Relaxed structures: GaAs0.375P0.625/In0.1875Ga0.8125As on GaAs(001)

Each layer is strained to the substrate's lattice, and an alloy is one quasirandom cell.

A superlattice of the two layers (As35Ga44In4P13), relaxed in r2SCAN:
96
Lattice="7.9917 0 0 0 7.9917 0 0 0 33.6103" pbc="T T T"
Ga 7.94 0 0.593
Ga 7.94 3.996 0.602
Ga 4.049 7.979 0.61
Ga 4.05 4.006 0.652
As 1.984 4.004 1.975
P 6.01 4.003 1.989
As 1.99 7.982 1.959
P 6.003 7.983 1.972
Ga 6 1.995 3.287
Ga 6.039 5.996 3.323
Ga 1.993 1.994 3.351
Ga 1.951 5.996 3.385
As 4.009 1.997 4.722
As 7.978 1.995 4.726
As 4.007 5.994 4.72
P 7.979 5.995 4.711
Ga 4.001 3.998 6.129
Ga 7.986 4.049 6.08
Ga 7.986 7.937 6.08
Ga 4.001 7.988 6.129
P 1.982 4.011 7.42
P 6.009 4.01 7.417
P 1.981 7.976 7.415
P 6.01 7.977 7.412
Ga 1.943 1.994 8.715
Ga 6.046 1.994 8.697
Ga 5.999 5.997 8.739
Ga 1.993 5.997 8.761
As 4.008 1.988 10.06
P 7.977 1.994 10.067
P 4.011 6.003 10.056
P 7.977 5.996 10.066
Ga 4.045 4.049 11.392
Ga 7.947 3.998 11.374
Ga 4.042 7.937 11.435
Ga 7.946 7.988 11.386
As 2.002 4.01 12.735
P 5.995 4.009 12.734
As 1.98 7.972 12.778
P 6.012 7.974 12.773
Ga 5.986 2.013 14.049
Ga 2.008 2.014 14.129
Ga 6.038 5.972 14.101
Ga 1.95 5.97 14.182
As 4.017 1.999 15.516
As 7.973 2.088 15.468
P 7.97 5.901 15.484
As 4.014 5.992 15.516
Ga 4.008 3.999 16.928
Ga 7.978 4.036 16.935
Ga 4.008 7.989 16.927
In 7.979 7.955 16.947
As 2.016 4.005 18.344
As 5.974 4.005 18.368
As 2.108 7.989 18.427
As 5.882 7.989 18.452
Ga 2.048 2.018 19.793
Ga 5.945 2.018 19.807
Ga 2.057 5.979 19.803
Ga 5.936 5.979 19.818
As 0.004 2 21.106
As 0.004 5.994 21.106
As 3.993 2.012 21.302
As 3.993 5.983 21.316
In 0.001 0.001 22.733
Ga 3.995 0.004 22.74
In 0.001 3.998 22.735
Ga 3.995 3.994 22.735
As 2.105 3.996 24.244
As 5.887 3.996 24.245
As 2.091 0.001 24.265
As 5.901 0.001 24.266
Ga 2.054 2.012 25.658
Ga 5.937 2.012 25.664
Ga 2.054 5.981 25.657
Ga 5.937 5.981 25.663
As 0.003 2.085 26.982
As 0.004 5.908 26.984
As 3.992 1.996 27.148
As 3.991 5.997 27.149
In 0.009 0.002 28.511
Ga 0.005 3.995 28.493
Ga 3.99 0 28.565
Ga 3.991 3.996 28.554
As 6.006 3.995 29.936
As 5.916 0.002 30.031
As 1.986 3.994 29.962
As 2.078 0.003 30.06
Ga 2.015 2.021 31.429
Ga 5.979 2.021 31.389
Ga 2.008 5.972 31.418
Ga 5.984 5.973 31.381
As 4.017 2.021 32.843
As 7.973 2.002 32.798
As 4.016 5.968 32.821
As 7.973 5.99 32.796
